Relaxed structures: BaAuGa

Films of BaAuGa with (001) faces were cut to different thicknesses. Each has the bulk's composition, and bare surfaces. The in-plane lattice was held at the bulk's, and all atoms relaxed.

The (001) surface of BaAuGa (P213), 6.9 Å film, relaxed in r2SCAN:
12
Lattice="6.9706 0 0 0 6.9706 0 0 0 18.7382" pbc="T T F"
Ba 0.574 2.829 6.744
Ga 4.288 3.888 6.947
Au 2.348 5.439 7.11
Ga 0.478 6.613 8.268
Ba 4.223 0.838 8.395
Au 5.789 4.791 8.751
Au 1.181 1.305 9.987
Ba 2.748 4.324 10.343
Ga 6.493 3.128 10.47
Au 4.623 1.953 11.629
Ga 2.683 0.403 11.791
Ba 6.396 6.314 11.994

The (001) surface of BaAuGa (P213), 6.9 Å film, relaxed in PBEsol:
12
Lattice="6.9022 0 0 0 6.9022 0 0 0 18.7382" pbc="T T F"
Ba 0.566 2.801 6.815
Ga 4.225 3.812 6.938
Au 2.325 5.396 7.126
Ga 0.455 6.552 8.284
Ba 4.178 0.846 8.434
Au 5.69 4.751 8.752
Au 1.212 1.3 9.987
Ba 2.724 4.297 10.304
Ga 6.447 3.101 10.454
Au 4.577 1.945 11.612
Ga 2.677 0.361 11.8
Ba 6.337 6.252 11.923

The (001) surface of BaAuGa (P213), 10.4 Å film, relaxed in r2SCAN:
18
Lattice="6.9706 0 0 0 6.9706 0 0 0 22.1894" pbc="T T F"
Ba 0.631 2.668 6.725
Ga 4.321 3.741 6.921
Au 2.382 5.298 7.077
Ga 0.503 6.464 8.228
Ba 4.251 0.709 8.423
Au 5.838 4.629 8.718
Au 1.128 1.184 9.973
Ba 2.717 4.263 10.302
Ga 6.349 2.916 10.487
Ga 2.864 0.57 11.702
Ba 6.203 6.193 11.887
Au 4.614 2.301 12.216
Au 2.353 5.827 13.472
Ba 0.766 2.777 13.767
Ga 3.989 3.992 13.961
Au 5.868 5.158 15.113
Ga 0.836 6.715 15.268
Ba 4.116 0.818 15.464

The (001) surface of BaAuGa (P213), 10.4 Å film, relaxed in PBEsol:
18
Lattice="6.9022 0 0 0 6.9022 0 0 0 22.1894" pbc="T T F"
Ba 0.628 2.649 6.824
Ga 4.255 3.653 6.94
Au 2.371 5.259 7.112
Ga 0.486 6.403 8.253
Ba 4.212 0.706 8.484
Au 5.743 4.595 8.733
Au 1.146 1.182 9.976
Ba 2.706 4.23 10.308
Ga 6.297 2.891 10.477
Ga 2.846 0.56 11.712
Ba 6.157 6.123 11.881
Au 4.597 2.269 12.214
Au 2.292 5.758 13.457
Ba 0.761 2.745 13.706
Ga 3.937 3.95 13.937
Au 5.822 5.094 15.078
Ga 0.804 6.701 15.249
Ba 4.079 0.802 15.366

The (001) surface of BaAuGa (P213), 13.8 Å film, relaxed in r2SCAN:
24
Lattice="6.9706 0 0 0 6.9706 0 0 0 25.6406" pbc="T T F"
Ba 0.66 2.733 6.735
Ga 4.361 3.812 6.911
Au 2.413 5.357 7.081
Ga 0.527 6.525 8.224
Ba 4.28 0.78 8.389
Au 5.861 4.698 8.724
Au 1.167 1.253 9.948
Ba 2.746 4.346 10.301
Ga 6.371 2.965 10.453
Ga 2.894 0.667 11.674
Ba 6.195 6.265 11.886
Au 4.633 2.422 12.207
Au 2.337 5.907 13.433
Ba 0.776 2.78 13.754
Ga 4.077 4.152 13.967
Ga 0.599 6.45 15.188
Ba 4.224 0.861 15.339
Au 5.804 4.739 15.692
Au 1.11 1.213 16.916
Ba 2.691 4.266 17.252
Ga 6.444 3.04 17.417
Au 4.557 1.872 18.56
Ga 2.609 0.327 18.73
Ba 6.31 6.218 18.906

The (001) surface of BaAuGa (P213), 13.8 Å film, relaxed in PBEsol:
24
Lattice="6.9022 0 0 0 6.9022 0 0 0 25.6406" pbc="T T F"
Ba 0.656 2.715 6.846
Ga 4.297 3.721 6.946
Au 2.405 5.317 7.129
Ga 0.508 6.462 8.257
Ba 4.239 0.781 8.469
Au 5.76 4.666 8.755
Au 1.176 1.248 9.963
Ba 2.726 4.311 10.327
Ga 6.322 2.949 10.468
Ga 2.867 0.654 11.699
Ba 6.142 6.205 11.898
Au 4.608 2.384 12.21
Au 2.294 5.835 13.431
Ba 0.76 2.754 13.743
Ga 4.035 4.105 13.942
Ga 0.581 6.4 15.172
Ba 4.176 0.86 15.313
Au 5.726 4.699 15.678
Au 1.142 1.215 16.885
Ba 2.663 4.232 17.172
Ga 6.394 3.011 17.384
Au 4.497 1.866 18.511
Ga 2.605 0.27 18.695
Ba 6.246 6.166 18.794
